Relaxed structures from a DFT study of acetic acid adsorbed on dried amorphous SiO2, with strained, exposed Si and 1.4 free OH per nm²

They can include metastable forms and reference structures, such as a clean host or a free molecule. Learned potentials proposed many of the starting structures, and made any amorphous part.

A slab (C2H12O60Si29), relaxed in r2SCAN+rVV10 with the first 34 atoms held:
103
Lattice="12.0481 0 0 -0.1842 12.0409 0 0 0 31" pbc="T T F"
H 6.495 8.504 5
H 1.397 2.37 5.221
H 5.891 4.253 5.189
H 11.44 11.547 5.236
O 0.269 11.591 5.618
O 0.771 2.226 5.933
O 8.161 3.645 6.092
H 10.633 4.226 6.212
Si 6.606 3.958 6.436
Si 6.571 8.685 6.449
Si 0.771 0.764 6.654
O 7.192 10.182 6.744
H 2.94 4.14 6.884
Si 9.444 3.98 7.027
O 5.941 2.668 7.147
O 7.549 7.546 7.092
O 5.076 8.57 7.086
O 2.237 0.405 7.21
O 6.488 5.182 7.481
O 9.145 0.083 7.704
O 11.695 0.874 7.784
O 9.067 5.368 7.81
O 3.884 10.753 7.875
O 9.703 2.679 7.951
Si 7.654 6.183 7.968
Si 7.948 10.878 8
Si 3.326 0.06 8.346
Si 10.2 1.178 8.301
Si 4.285 9.267 8.312
O 8.806 9.659 8.647
O 2.967 8.441 8.835
O 6.863 11.426 9.101
O 5.329 9.28 9.562
O 2.308 11.819 9.685
Si 3.13 4.316 8.321
O 3.184 5.91 8.469
Si 5.379 2.479 8.629
O 4.463 1.158 8.659
O 4.48 3.747 9.013
O 1.937 3.603 9.128
O 6.697 2.495 9.544
O 7.347 6.399 9.544
Si 2.877 7.023 9.567
O 10.434 1.16 9.906
O 1.397 6.734 10.163
O 11.807 3.382 10.3
Si 9.095 9.46 10.254
Si 1.349 3.343 10.608
O 9.123 3.252 10.648
O 10.547 10.053 10.6
Si 7.734 2.429 10.747
O 4.079 7.107 10.663
Si 7.098 11.575 10.697
Si 10.571 2.501 10.832
O 8.975 7.94 10.789
O 8.143 0.873 10.955
Si 7.685 6.97 11.016
Si 5.014 8.415 10.953
Si 1.937 0.281 11.13
O 7.979 10.292 11.098
O 1.911 1.918 11.18
O 0.239 11.832 11.414
O 6.416 7.858 11.544
O 1.723 4.594 11.608
Si 1.135 6.125 11.648
O 5.841 11.765 11.719
Si 11.255 10.699 11.902
O 4.218 9.368 11.986
O 6.978 2.889 12.079
O 7.995 5.823 12.119
O 11.653 6.077 12.196
O 2.707 11.614 12.245
O 10.982 2.294 12.374
O 1.835 7.28 12.58
O 0.069 9.509 12.581
O 10.071 11.303 12.876
H 10.343 1.985 13.031
Si 3.447 10.376 12.996
Si 1.069 8.498 13.365
Si 5.963 11.884 13.366
Si 7.493 2.443 13.544
O 8.822 1.459 13.661
Si 8.252 5.474 13.702
O 7.42 11.198 13.731
Si 11.371 6.203 13.819
O 2.326 9.483 13.829
Si 8.901 11.879 13.839
O 4.644 11.085 13.902
O 6.288 1.381 13.974
O 9.777 5.968 14.034
O 7.979 3.891 14.134
O -0.004 7.645 14.304
H 7.037 7.199 14.445
H -0.05 4.157 14.477
O 0.157 5.082 14.637
O 7.2 6.274 14.635
O 11.314 0.913 15.207
O 9.372 11.577 15.4
C 10.694 0.116 15.866
H 11.034 10.611 17.217
C 10.862 11.689 17.238
H 11.933 0.164 17.591
H 10.023 11.863 17.912

A slab (C2H12O60Si29), relaxed in r2SCAN+rVV10 with the first 34 atoms held:
103
Lattice="12.0481 0 0 -0.1842 12.0409 0 0 0 31" pbc="T T F"
H 6.495 8.504 5
H 1.397 2.37 5.221
H 5.891 4.253 5.189
H 11.44 11.547 5.236
O 0.269 11.591 5.618
O 0.771 2.226 5.933
O 8.161 3.645 6.092
H 10.633 4.226 6.212
Si 6.606 3.958 6.436
Si 6.571 8.685 6.449
Si 0.771 0.764 6.654
O 7.192 10.182 6.744
H 2.94 4.14 6.884
Si 9.444 3.98 7.027
O 5.941 2.668 7.147
O 7.549 7.546 7.092
O 5.076 8.57 7.086
O 2.237 0.405 7.21
O 6.488 5.182 7.481
O 9.145 0.083 7.704
O 11.695 0.874 7.784
O 9.067 5.368 7.81
O 3.884 10.753 7.875
O 9.703 2.679 7.951
Si 7.654 6.183 7.968
Si 7.948 10.878 8
Si 3.326 0.06 8.346
Si 10.2 1.178 8.301
Si 4.285 9.267 8.312
O 8.806 9.659 8.647
O 2.967 8.441 8.835
O 6.863 11.426 9.101
O 5.329 9.28 9.562
O 2.308 11.819 9.685
Si 3.028 4.28 8.363
O 3.103 5.874 8.529
Si 5.371 2.479 8.631
O 4.485 1.137 8.655
O 4.391 3.691 9.023
O 1.801 3.613 9.21
O 6.707 2.522 9.535
O 7.369 6.416 9.544
Si 2.872 7.034 9.601
O 10.394 1.05 9.887
Si 9.157 9.496 10.24
O 1.415 6.777 10.268
O 10.645 10.039 10.521
O 9.186 3.181 10.728
O 4.102 7.119 10.666
Si 7.111 11.595 10.693
Si 7.713 2.506 10.778
O 11.822 3.115 10.81
Si 1.378 3.294 10.754
O 9.017 7.979 10.775
Si 10.498 2.219 11.011
Si 7.717 7.029 10.997
Si 5.037 8.428 10.956
O 8.084 0.934 11.05
O 8.054 10.353 11.078
Si 2.025 0.277 11.158
O 2.094 1.912 11.251
O 0.313 11.864 11.424
O 6.456 7.915 11.52
O 1.76 4.601 11.679
Si 1.187 6.138 11.746
O 5.827 11.776 11.674
Si 11.328 10.687 11.847
O 6.925 3.12 12.023
O 4.266 9.365 12.014
O 8.021 5.913 12.122
O 11.707 6.097 12.308
O 2.804 11.622 12.268
O 10.49 1.52 12.452
O 0.215 9.513 12.484
O 1.913 7.264 12.695
O 10.108 11.177 12.809
Si 3.568 10.408 13.032
Si 6.227 0.022 13.298
Si 9.446 0.534 13.333
Si 1.159 8.55 13.38
Si 7.309 2.744 13.556
O 7.653 11.637 13.552
Si 8.178 5.713 13.735
O 6.128 1.577 13.847
O 8.651 1.929 13.84
Si 11.355 6.328 13.901
O 2.416 9.533 13.869
O 4.809 11.129 13.893
O 9.749 6.091 14.076
O 7.604 4.234 14.192
O 0.016 7.777 14.327
O 7.25 6.732 14.588
H 7.535 7.646 14.639
H 8.161 10.783 14.561
O 0.075 5.249 14.841
H 11.766 4.358 14.853
O 10.071 0.23 14.979
O 8.734 10.39 15.367
C 9.682 11.205 15.635
H 11.328 10.152 16.351
C 10.592 10.858 16.749
H 11.112 11.74 17.109
H 10.049 10.353 17.544

A slab (C2H12O60Si29), relaxed in r2SCAN+rVV10 with the first 34 atoms held:
103
Lattice="12.0481 0 0 -0.1842 12.0409 0 0 0 31" pbc="T T F"
H 6.495 8.504 5
H 1.397 2.37 5.221
H 5.891 4.253 5.189
H 11.44 11.547 5.236
O 0.269 11.591 5.618
O 0.771 2.226 5.933
O 8.161 3.645 6.092
H 10.633 4.226 6.212
Si 6.606 3.958 6.436
Si 6.571 8.685 6.449
Si 0.771 0.764 6.654
O 7.192 10.182 6.744
H 2.94 4.14 6.884
Si 9.444 3.98 7.027
O 5.941 2.668 7.147
O 7.549 7.546 7.092
O 5.076 8.57 7.086
O 2.237 0.405 7.21
O 6.488 5.182 7.481
O 9.145 0.083 7.704
O 11.695 0.874 7.784
O 9.067 5.368 7.81
O 3.884 10.753 7.875
O 9.703 2.679 7.951
Si 7.654 6.183 7.968
Si 7.948 10.878 8
Si 3.326 0.06 8.346
Si 10.2 1.178 8.301
Si 4.285 9.267 8.312
O 8.806 9.659 8.647
O 2.967 8.441 8.835
O 6.863 11.426 9.101
O 5.329 9.28 9.562
O 2.308 11.819 9.685
Si 3.028 4.28 8.363
O 3.102 5.874 8.529
Si 5.371 2.479 8.631
O 4.485 1.137 8.655
O 4.391 3.691 9.023
O 1.801 3.613 9.21
O 6.707 2.524 9.536
O 7.369 6.416 9.544
Si 2.872 7.034 9.601
O 10.394 1.05 9.887
Si 9.158 9.496 10.24
O 1.415 6.778 10.269
O 10.646 10.038 10.521
O 9.187 3.181 10.728
O 4.102 7.118 10.666
Si 7.111 11.595 10.693
Si 7.713 2.506 10.778
O 11.822 3.115 10.812
Si 1.378 3.294 10.754
O 9.017 7.979 10.775
O 8.084 0.934 11.05
Si 10.497 2.219 11.011
Si 7.717 7.029 10.997
Si 5.037 8.427 10.956
O 8.055 10.353 11.078
Si 2.026 0.277 11.158
O 2.094 1.913 11.251
O 0.314 11.865 11.424
O 6.456 7.915 11.52
O 1.76 4.601 11.679
Si 1.187 6.138 11.747
O 5.827 11.777 11.674
Si 11.329 10.686 11.846
O 6.927 3.119 12.025
O 4.266 9.365 12.014
O 8.021 5.913 12.123
O 11.708 6.097 12.309
O 2.804 11.622 12.268
O 10.488 1.52 12.452
O 0.216 9.512 12.483
O 1.913 7.264 12.696
O 10.109 11.176 12.807
Si 3.568 10.408 13.032
Si 6.228 0.022 13.298
Si 9.445 0.533 13.334
Si 1.159 8.55 13.38
Si 7.311 2.743 13.557
O 7.654 11.637 13.551
Si 8.179 5.714 13.736
O 6.13 1.577 13.847
O 8.652 1.928 13.845
Si 11.356 6.329 13.901
O 2.416 9.534 13.869
O 4.809 11.129 13.893
O 9.75 6.092 14.077
O 7.606 4.234 14.193
O 0.016 7.779 14.328
O 7.252 6.733 14.589
H 8.164 10.775 14.556
H 7.544 7.644 14.651
O 0.076 5.25 14.843
H 11.768 4.359 14.855
O 10.072 0.223 14.98
O 8.74 10.378 15.356
C 9.689 11.192 15.626
H 11.307 10.094 16.336
C 10.604 10.834 16.732
H 11.158 11.703 17.071
H 10.056 10.361 17.544

A slab (C2H12O60Si29), relaxed in r2SCAN+rVV10 with the first 34 atoms held:
103
Lattice="12.0481 0 0 -0.1842 12.0409 0 0 0 31" pbc="T T F"
H 6.495 8.504 5
H 1.397 2.37 5.221
H 5.891 4.253 5.189
H 11.44 11.547 5.236
O 0.269 11.591 5.618
O 0.771 2.226 5.933
O 8.161 3.645 6.092
H 10.633 4.226 6.212
Si 6.606 3.958 6.436
Si 6.571 8.685 6.449
Si 0.771 0.764 6.654
O 7.192 10.182 6.744
H 2.94 4.14 6.884
Si 9.444 3.98 7.027
O 5.941 2.668 7.147
O 7.549 7.546 7.092
O 5.076 8.57 7.086
O 2.237 0.405 7.21
O 6.488 5.182 7.481
O 9.145 0.083 7.704
O 11.695 0.874 7.784
O 9.067 5.368 7.81
O 3.884 10.753 7.875
O 9.703 2.679 7.951
Si 7.654 6.183 7.968
Si 7.948 10.878 8
Si 3.326 0.06 8.346
Si 10.2 1.178 8.301
Si 4.285 9.267 8.312
O 8.806 9.659 8.647
O 2.967 8.441 8.835
O 6.863 11.426 9.101
O 5.329 9.28 9.562
O 2.308 11.819 9.685
Si 3.071 4.284 8.363
O 3.155 5.877 8.52
O 4.48 1.133 8.639
Si 5.381 2.453 8.632
O 4.436 3.689 9.032
O 1.847 3.619 9.21
O 7.366 6.396 9.546
O 6.7 2.358 9.576
Si 2.871 7.029 9.592
O 10.377 1.06 9.877
O 1.401 6.746 10.214
Si 9.114 9.488 10.258
O 9.143 3.202 10.596
O 10.551 10.101 10.618
O 11.816 3.18 10.729
Si 1.387 3.321 10.746
O 4.083 7.12 10.674
Si 7.038 11.561 10.707
Si 7.719 2.478 10.795
O 8.997 7.965 10.773
Si 10.491 2.304 10.909
Si 7.704 7.003 11.009
Si 5.024 8.425 10.963
Si 1.979 0.276 11.149
O 7.957 10.304 11.077
O 8.158 0.869 11.195
O 2.053 1.92 11.255
O 0.25 11.899 11.381
O 6.436 7.885 11.519
O 5.728 11.888 11.598
O 1.754 4.623 11.676
Si 1.15 6.161 11.715
Si 11.267 10.769 11.928
O 4.264 9.381 12.008
O 6.98 3.073 12.061
O 8.017 5.884 12.13
O 2.753 11.603 12.234
O 10.363 1.63 12.348
O 11.671 6.09 12.262
O 1.843 7.332 12.623
O 0.126 9.596 12.576
Si 9.118 0.537 12.922
O 10.025 11.324 12.865
Si 3.512 10.404 13.021
Si 6.148 0.046 13.265
Si 1.092 8.58 13.395
O 7.542 11.648 13.384
H 11.508 2.106 13.505
Si 7.314 2.703 13.62
Si 8.199 5.682 13.75
O 6.078 1.597 13.867
O 8.637 1.815 13.892
Si 11.372 6.287 13.883
O 2.387 9.521 13.854
O 4.741 11.16 13.856
O 0.204 2.545 13.992
O 9.766 6.042 14.075
H 2.877 2.699 14.216
O 7.643 4.19 14.215
O 0.866 0.425 14.293
O -0.02 7.753 14.31
C 1.08 1.606 14.422
H 0.081 4.271 14.532
O 7.249 6.682 14.592
O 0.157 5.215 14.75
H 7.505 7.604 14.661
C 2.307 2.218 15.016
H 2.917 1.451 15.483
H 2.043 2.995 15.733

A slab (C2H12O60Si29), relaxed in r2SCAN+rVV10 with the first 34 atoms held:
103
Lattice="12.0481 0 0 -0.1842 12.0409 0 0 0 31" pbc="T T F"
H 6.495 8.504 5
H 1.397 2.37 5.221
H 5.891 4.253 5.189
H 11.44 11.547 5.236
O 0.269 11.591 5.618
O 0.771 2.226 5.933
O 8.161 3.645 6.092
H 10.633 4.226 6.212
Si 6.606 3.958 6.436
Si 6.571 8.685 6.449
Si 0.771 0.764 6.654
O 7.192 10.182 6.744
H 2.94 4.14 6.884
Si 9.444 3.98 7.027
O 5.941 2.668 7.147
O 7.549 7.546 7.092
O 5.076 8.57 7.086
O 2.237 0.405 7.21
O 6.488 5.182 7.481
O 9.145 0.083 7.704
O 11.695 0.874 7.784
O 9.067 5.368 7.81
O 3.884 10.753 7.875
O 9.703 2.679 7.951
Si 7.654 6.183 7.968
Si 7.948 10.878 8
Si 3.326 0.06 8.346
Si 10.2 1.178 8.301
Si 4.285 9.267 8.312
O 8.806 9.659 8.647
O 2.967 8.441 8.835
O 6.863 11.426 9.101
O 5.329 9.28 9.562
O 2.308 11.819 9.685
Si 2.952 4.274 8.372
Si 5.342 2.511 8.627
O 3.03 5.867 8.557
O 4.493 1.138 8.66
O 4.318 3.684 9.013
O 1.723 3.597 9.226
O 6.657 2.691 9.549
O 7.393 6.431 9.544
Si 2.868 7.044 9.626
O 10.397 1.031 9.885
Si 9.216 9.535 10.229
O 1.436 6.807 10.348
O 10.725 10.031 10.502
O 9.205 3.21 10.725
O 4.127 7.126 10.662
Si 7.149 11.637 10.676
Si 7.698 2.594 10.757
Si 1.36 3.259 10.79
O 9.046 8.024 10.768
O 8.028 1.025 10.925
Si 10.441 2.165 11.037
O 11.816 3.008 10.966
Si 7.753 7.069 10.982
Si 5.06 8.435 10.957
O 8.173 10.46 11.072
Si 2.074 0.265 11.179
O 2.135 1.9 11.258
O 6.492 7.95 11.505
O 0.366 11.846 11.491
O 1.769 4.572 11.689
O 5.907 11.763 11.71
Si 1.233 6.119 11.81
Si 11.457 10.581 11.849
O 6.979 3.205 12.048
O 4.322 9.374 12.032
O 8.072 5.967 12.114
O 2.883 11.631 12.277
O 10.253 1.397 12.444
O 11.759 6.089 12.378
O 0.396 9.405 12.37
O 2.016 7.187 12.782
O 10.282 10.979 12.907
Si 3.657 10.428 13.058
Si 6.346 0.058 13.314
Si 9.573 0.248 13.408
Si 1.272 8.512 13.405
O 7.797 11.768 13.53
Si 7.266 2.896 13.604
Si 8.189 5.852 13.736
O 6.197 1.626 13.837
O 2.503 9.538 13.888
O 4.913 11.161 13.906
Si 11.393 6.353 13.965
O 8.616 2.144 14.101
O 9.767 6.158 14.1
O 7.523 4.407 14.207
O 0.085 7.803 14.341
H 9.426 2.636 14.376
O 7.275 6.928 14.524
H 7.559 7.844 14.523
O 10.277 0.386 14.942
O 0.054 5.278 14.94
H 11.721 4.396 15.036
O 10.908 2.541 15.125
C 10.987 1.368 15.477
H 0.592 0.228 16.136
C 11.898 0.904 16.563
H 0.341 1.749 17.035
H 11.329 0.328 17.294

A slab (H8O58Si29), relaxed in r2SCAN+rVV10 with the first 34 atoms held:
95
Lattice="12.0481 0 0 -0.1842 12.0409 0 0 0 27" pbc="T T F"
H 6.495 8.504 5
H 1.397 2.37 5.221
H 5.891 4.253 5.189
H 11.44 11.547 5.236
O 0.269 11.591 5.618
O 0.771 2.226 5.933
O 8.161 3.645 6.092
H 10.633 4.226 6.212
Si 6.606 3.958 6.436
Si 6.571 8.685 6.449
Si 0.771 0.764 6.654
O 7.192 10.182 6.744
H 2.94 4.14 6.884
Si 9.444 3.98 7.027
O 5.941 2.668 7.147
O 7.549 7.546 7.092
O 5.076 8.57 7.086
O 2.237 0.405 7.21
O 6.488 5.182 7.481
O 9.145 0.083 7.704
O 11.695 0.874 7.784
O 9.067 5.368 7.81
O 3.884 10.753 7.875
O 9.703 2.679 7.951
Si 7.654 6.183 7.968
Si 7.948 10.878 8
Si 3.326 0.06 8.346
Si 10.2 1.178 8.301
Si 4.285 9.267 8.312
O 8.806 9.659 8.647
O 2.967 8.441 8.835
O 6.863 11.426 9.101
O 5.329 9.28 9.562
O 2.308 11.819 9.685
Si 3.058 4.285 8.36
O 3.138 5.879 8.518
O 4.479 1.136 8.641
Si 5.375 2.461 8.632
O 4.423 3.692 9.027
O 1.831 3.621 9.201
O 7.365 6.403 9.545
O 6.687 2.395 9.582
Si 2.869 7.03 9.592
O 10.392 1.057 9.875
O 1.4 6.757 10.226
Si 9.115 9.492 10.258
O 9.152 3.201 10.59
O 10.555 10.103 10.625
O 11.815 3.173 10.743
Si 1.381 3.317 10.739
O 4.087 7.117 10.669
Si 7.048 11.572 10.704
Si 7.725 2.481 10.791
O 9 7.969 10.775
Si 10.49 2.291 10.925
Si 7.705 7.007 11.006
Si 5.026 8.423 10.958
O 7.967 10.312 11.077
Si 1.992 0.281 11.152
O 8.145 0.879 11.156
O 2.06 1.92 11.237
O 0.271 11.893 11.434
O 6.438 7.89 11.521
O 5.738 11.872 11.606
O 1.755 4.619 11.668
Si 1.161 6.155 11.721
Si 11.273 10.755 11.936
O 4.256 9.376 11.999
O 7.011 3.071 12.076
O 8.013 5.886 12.126
O 11.687 6.09 12.287
O 2.758 11.614 12.257
O 10.35 1.611 12.351
O 1.866 7.32 12.633
O 0.133 9.577 12.583
O 10.069 11.311 12.919
Si 9.17 0.548 12.968
Si 3.534 10.407 13.02
Si 6.176 0.043 13.265
Si 1.115 8.567 13.395
O 7.578 11.656 13.374
Si 7.336 2.696 13.633
Si 8.181 5.685 13.745
O 6.101 1.587 13.871
O 8.657 1.813 13.942
Si 11.352 6.298 13.894
O 2.395 9.53 13.856
O 4.771 11.145 13.855
O 9.747 6.065 14.073
O 7.657 4.19 14.225
O 0.011 7.738 14.323
O 7.221 6.678 14.583
H 7.42 7.616 14.583
O 0.082 5.202 14.799
H 11.74 4.33 14.882
